Relaxed structures: amorphous Co75B20Ti5

A learned potential made each cell by melting and quenching, and DFT then relaxed it at 0 K.

A cell of the glass, with its volume free (B20Co74Ti5), relaxed in r2SCAN:
99
Lattice="9.9602 0 0 0 9.9602 0 0 0 9.9602" pbc="T T T"
B 2.452 3.935 0.375
Co 4.599 6.158 0.378
B 5.223 8.423 0.417
Co 8.36 1.281 0.526
Co 8.265 5.864 0.479
Co 0.361 7.106 0.46
B 8.319 7.913 0.531
B 2.421 7.489 0.551
Co 4.552 3.49 0.669
Co 0.528 4.57 0.721
Co 3.527 9.877 1.162
B 9.624 8.719 1.433
Co 6.524 7.363 1.547
Co 6.673 2.251 1.686
Co 6.469 4.725 1.677
Co 0.412 0.508 1.753
B 4.657 1.629 1.779
Co 2.499 2.224 1.804
Co 2.408 5.904 1.767
Co 5.67 9.748 1.919
Co 9.712 2.705 2.008
B 3.117 4.083 2.198
B 4.539 5.222 2.169
Co 1.571 8.263 2.176
B 0.415 5.956 2.292
Co 7.917 9.487 2.275
Co 8.756 7.167 2.518
Co 8.622 4.658 2.628
Ti 4.048 7.724 2.6
B 2.176 0.068 2.722
Co 4.835 3.243 3.08
Co 1.272 4.243 3.123
Co 3.801 0.941 3.501
Co 8.619 1.326 3.544
Co 6.252 1.027 3.802
Co 1.234 1.488 3.842
Co 6.297 8.172 3.784
Ti 9.833 8.939 3.827
Co 7.013 3.249 3.859
Co 3.516 5.262 3.881
Ti 6.133 5.748 3.99
Co 1.714 6.761 3.973
Co 9.639 5.905 4.345
Co 2.945 3.008 4.458
Co 9.638 3.149 4.495
Co 2.399 8.952 4.505
Co 7.634 9.568 5.014
Co 4.084 7.079 5.24
Co 4.864 9.585 5.151
Co 7.962 7.139 5.301
Co 8.094 4.571 5.355
Co 5.106 2.26 5.472
Co 2.787 0.931 5.709
Ti 1.526 4.798 5.654
Co 9.885 0.417 5.757
Co 7.722 1.954 5.835
B 2.118 7.474 5.924
B 6.38 3.777 6.047
Co 4.444 4.671 5.978
Co 0.151 7.765 6.001
Co 1.066 2.425 6.176
Co 6.078 7.985 6.339
B 6.284 0.538 6.421
B 1.517 9.179 6.377
B 9.545 3.645 6.633
Co 6.764 5.758 6.877
Co 3.118 2.976 6.985
Co 9.466 5.597 7.018
Co 3.434 8.7 6.962
Co 2.64 6.046 7.191
Co 7.971 9.406 7.282
Co 4.393 1.038 7.407
B 0.016 9.256 7.456
Co 7.794 3.677 7.634
Co 4.77 6.51 7.722
Co 5.43 3.117 7.807
Co 1.704 0.586 7.871
Ti 9.336 1.671 7.921
Co 1.061 3.929 8.243
Co 1.351 7.819 8.164
Co 5.512 9.181 8.2
Co 6.965 1.358 8.255
Co 8.839 7.428 8.364
B 8.048 5.512 8.496
Co 3.742 4.482 8.623
B 3.517 0.066 8.966
B 9.924 5.63 8.999
Co 6.572 7.208 9.037
Co 6.272 4.839 9.25
Co 3.69 8.078 9.244
Co 3.048 2.086 9.286
Co 2.119 5.85 9.376
Co 9.476 9.482 9.407
B 6.48 2.852 9.647
Co 5.236 1.222 9.831
Co 0.785 2.055 9.922
Co 1.71 9.415 9.943
Co 7.069 9.384 9.876
Co 8.419 3.532 9.954

A cell of the glass, with its volume free (B20Co76Ti5), relaxed in r2SCAN:
101
Lattice="10.0414 0 0 0 10.0414 0 0 0 10.0414" pbc="T T T"
Co 0.482 0.098 0.133
Co 9.292 3.788 0.246
Co 8.015 6.019 0.208
Co 5.759 4.868 0.329
Co 1.675 7.939 0.39
Co 7.215 2.329 0.474
Co 4.122 8.969 0.49
B 6.278 0.349 0.671
B 9.316 1.734 0.779
Co 3.065 5.84 0.835
Co 8.244 9.999 0.842
B 6.283 6.889 0.929
Co 3.843 3.334 0.961
B 9.587 6.811 1.197
B 7.54 4.274 1.282
Ti 2.287 0.276 1.693
Co 1.082 2.423 1.671
B 0.526 4.367 1.674
Co 4.729 0.935 1.797
Co 0.088 8.564 2.028
Co 6.187 8.907 1.987
B 2.22 4.238 2.144
Co 1.178 6.157 2.133
Co 4.657 7.005 2.124
Co 8.003 7.568 2.189
Co 8.695 2.888 2.383
Co 6.03 3.206 2.357
Co 8.931 5.311 2.452
Co 6.538 5.605 2.561
Co 2.509 8.048 2.626
B 4.268 9.08 2.576
Co 9.768 0.69 2.659
Co 7.184 1.061 2.673
Co 4.176 4.806 2.775
Co 3.283 2.559 3.138
B 1.195 9.43 3.55
B 5.154 1.75 3.551
B 6.195 7.691 3.687
Co 3.192 0.112 3.915
Co 0.101 7.033 4.03
Co 1.399 1.623 4.143
Ti 0.49 4.083 4.055
Co 2.584 5.926 4.061
Co 5.608 9.841 4.087
Co 7.646 4.124 4.198
Ti 8.075 9.149 4.157
Co 7.744 6.58 4.447
Co 4.133 7.941 4.408
Co 9.078 1.924 4.483
Co 5.272 6.001 4.545
Co 5.248 3.653 4.585
Co 6.799 1.91 4.849
Co 1.885 8.181 4.994
Co 0.208 9.94 5.208
Co 4.37 1.613 5.422
Co 2.537 3.407 5.377
B 3.775 4.979 5.433
B 4.261 9.589 5.661
Co 9.254 5.421 5.791
Co 6.066 7.863 5.915
Co 9.652 7.837 6.234
Co 2.379 0.238 6.276
Co 8.526 3.305 6.33
Co 6.731 5 6.293
Co 6.104 0.128 6.432
Ti 1.66 5.917 6.362
B 7.78 6.855 6.444
Co 0.608 2.063 6.522
Ti 8.399 0.698 6.626
Co 4.462 3.645 6.838
Co 3.511 8.073 6.754
Co 4.548 6.096 7.017
B 1.491 8.38 6.987
Co 6.422 2.496 7.098
Co 7.843 8.567 7.582
Co 4.255 1.045 7.72
Co 2.431 3.082 7.763
Co 0.333 9.798 7.77
Co 0.081 4.126 7.909
B 1.975 1.075 8.032
Co 9.011 6.269 8.032
B 5.681 4.615 8.158
Co 6.622 6.503 8.232
Co 5.215 8.773 8.162
B 1.808 5.003 8.428
Co 8.585 2.1 8.56
Co 7.589 4.198 8.602
Co 2.553 6.866 8.555
Co 2.62 9.269 8.642
Co 6.716 0.582 8.774
Co 3.788 4.753 8.897
B 8.67 9.892 8.905
Co 0.676 2.072 9.142
Co 5.254 2.742 9.174
Co 4.713 6.935 9.547
Co 9.374 8.087 9.621
B 4.854 0.708 9.71
Co 0.518 5.883 9.739
Co 2.995 1.519 9.795
Co 6.913 8.346 9.792
Co 1.793 3.876 10.032

A cell of the glass, with its volume free (B20Co74Ti5), relaxed in r2SCAN:
99
Lattice="9.9409 0 0 0 9.9409 0 0 0 9.9409" pbc="T T T"
B 5.007 0.408 0.189
Co 1.837 2.716 0.2
Co 2.674 0.164 0.26
Co 9.405 4.127 0.3
B 7.816 0.871 0.517
Co 6.63 8.639 0.523
Co 9.823 1.397 0.614
B 3.185 4.152 0.63
Co 0.366 6.912 0.589
Co 6.934 4.452 1.016
Co 4.08 1.983 1.141
Co 2.803 7.533 1.406
B 4.978 7.488 1.36
Co 1.697 5.177 1.533
B 8.295 7.626 1.513
Co 0.867 9.13 1.478
Co 4.371 5.473 1.702
Co 8.019 2.581 1.85
Co 6.291 0.871 1.877
Co 4.362 9.481 1.979
Co 8.479 9.545 1.968
Co 8.944 5.59 2.064
Co 6.638 6.503 2.122
Co 1.931 1.274 2.169
Co 0.354 3.404 2.414
Co 5.494 3.146 2.527
Co 2.946 3.447 2.649
B 2.86 6.186 2.997
Co 0.932 6.941 2.982
Co 6.473 8.649 3.012
Co 9.773 1.183 3.089
Co 2.422 8.876 3.208
Co 4.446 7.463 3.384
B 6.96 2.017 3.455
Co 7.228 4.467 3.504
B 0.074 8.87 3.54
Co 8.524 7.544 3.616
Co 3.484 1.186 3.82
Co 7.98 0.261 4.119
Co 5.593 0.471 4.231
Ti 4.807 4.995 4.163
Co 2.044 4.859 4.293
Co 1.292 2.532 4.37
Ti 9.604 5.078 4.47
Co 1.233 0.17 4.618
Co 8.557 2.693 4.575
Co 6.454 6.762 4.653
Co 2.532 7.079 4.892
B 0.368 7.447 4.857
Co 3.637 3.075 5.045
Co 6.141 2.687 5.143
B 7.31 8.559 5.177
Co 3.447 9.215 5.296
B 4.514 6.939 5.482
Co 9.225 8.874 5.742
Co 7.311 4.662 5.868
Co 8.472 6.68 5.938
Co 5.489 8.634 6.114
Co 7.118 0.571 6.238
B 9.375 3.49 6.234
Co 4.686 1.182 6.327
Ti 9.709 1.218 6.329
Co 3.538 5.159 6.317
Co 2.314 1.207 6.396
Co 1.431 3.654 6.476
Ti 1.276 6.151 6.705
Co 1.477 8.755 6.678
B 3.324 2.884 6.959
Co 5.892 6.328 7.009
Co 7.747 2.767 7.223
Co 5.225 3.607 7.198
Co 3.558 7.301 7.324
B 6.081 1.79 7.62
Co 9.24 4.861 7.59
Ti 7.514 8.402 7.708
B 9.684 9.24 7.739
B 7.782 6.122 7.758
Co 3.404 9.586 7.785
B 1.974 2.369 8.057
Co 9.629 7.239 8.102
B 5.314 7.97 8.084
B 4.639 5.341 8.171
Co 5.759 9.935 8.335
Co 0.004 2.773 8.369
Co 8.292 0.799 8.489
Co 2.973 4.123 8.451
Co 1.081 0.569 8.553
Co 6.98 4.517 8.606
Co 3.988 1.84 8.671
Co 1.082 5.278 9.045
Co 1.778 8.112 9.024
Co 3.251 6.149 9.532
Co 6.32 2.067 9.628
B 8.255 2.58 9.585
Co 5.725 6.448 9.596
Co 4.259 8.436 9.646
Co 4.957 3.977 9.785
Co 8.096 6.396 9.814
Co 9.104 8.904 9.76

A cell of the glass, with its volume free (B20Co76Ti5), relaxed in r2SCAN:
101
Lattice="10.0242 0 0 0 10.0242 0 0 0 10.0242" pbc="T T T"
B 5.25 8.86 0.002
Co 9.53 9.348 0.034
Co 6.056 6.869 0.141
Co 1.809 8.502 0.145
B 9.769 1.483 0.169
Co 5.018 2.474 0.251
Ti 7.645 3.115 0.257
Co 3.362 4.033 0.262
B 4.318 5.922 0.334
Co 2.186 6.12 0.251
B 8.192 7.637 0.397
Co 9.727 4.611 0.627
Co 0.023 7.029 0.826
Co 1.405 0.664 1.182
Co 5.788 4.607 1.251
Co 8.247 0.779 1.393
Co 4.105 7.815 1.484
Co 6.651 8.693 1.471
Co 7.773 6.131 1.609
Co 3.2 2.065 1.684
Co 4.841 0.221 1.796
Co 9.795 2.498 1.939
Co 1.59 4.114 1.925
B 0.756 8.779 1.901
Co 3.584 5.404 2.244
Co 6.354 2.012 2.306
Co 8.827 8.513 2.255
Co 1.941 7.13 2.401
Co 9.808 5.72 2.715
Ti 7.792 4.132 2.935
Co 5.72 6.382 2.862
B 1.512 1.858 2.978
B 7.518 9.875 3.025
Co 0.291 0.252 3.206
Co 5.019 3.767 3.239
Ti 2.735 9.387 3.177
B 3.81 7.159 3.502
Co 5.337 8.774 3.543
Co 4.418 1.44 3.837
Co 8.341 1.786 3.792
Co 2.729 3.334 3.761
Co 0.327 7.721 3.938
Co 0.247 3.411 3.995
Co 1.643 5.423 4.06
Ti 7.637 7.465 4.133
Co 6.437 0.52 4.529
Co 4.022 5.341 4.64
Co 6.658 5.275 4.83
Co 8.618 9.61 4.821
Co 2.337 1.168 4.932
B 0.681 9.437 4.937
Co 6.267 2.915 4.98
Co 9.135 5.482 4.98
B 8.248 3.506 5.09
Co 2.622 7.451 5.146
Co 5.217 7.26 5.383
Co 0.164 1.325 5.478
Co 4.157 9.557 5.518
Co 3.749 2.952 5.732
B 0.965 6.337 5.703
Co 9.759 7.76 6.186
Co 9.858 3.517 6.265
Co 2.313 4.842 6.332
Co 6.775 9.071 6.281
Co 5.334 1.362 6.428
Co 7.932 1.715 6.352
Co 1.738 9.337 6.523
Co 5.206 4.724 6.595
B 3.723 6.378 6.567
Co 7.694 6.76 6.701
Co 7.63 4.373 6.961
B 3.577 8.146 6.956
Co 9.273 9.745 7.224
Co 1.68 2.592 7.327
Co 9.898 5.571 7.252
Co 3.207 0.92 7.35
B 9.82 1.762 7.422
Co 5.598 6.917 7.684
Co 1.851 7.082 7.674
B 6.702 0.627 7.765
Co 4.984 9.389 7.933
Co 6.494 2.667 8.131
Co 4.048 3.184 8.05
B 0.817 8.803 8.262
B 2.667 9.075 8.323
Co 3.663 5.489 8.364
B 4.854 1.336 8.522
Co 9.397 7.53 8.536
Co 9.383 3.451 8.582
Co 1.592 4.539 8.589
Co 1.157 0.68 8.741
Ti 7.27 8.625 8.681
Co 8.414 1.173 8.804
Co 5.809 4.749 8.963
Co 8.038 5.675 9.132
B 0.3 5.893 9.192
Co 3.869 7.652 9.18
B 2.969 2.004 9.293
Co 6.276 0.614 9.844
Co 3.589 0.175 9.857
Co 1.27 2.78 10.021
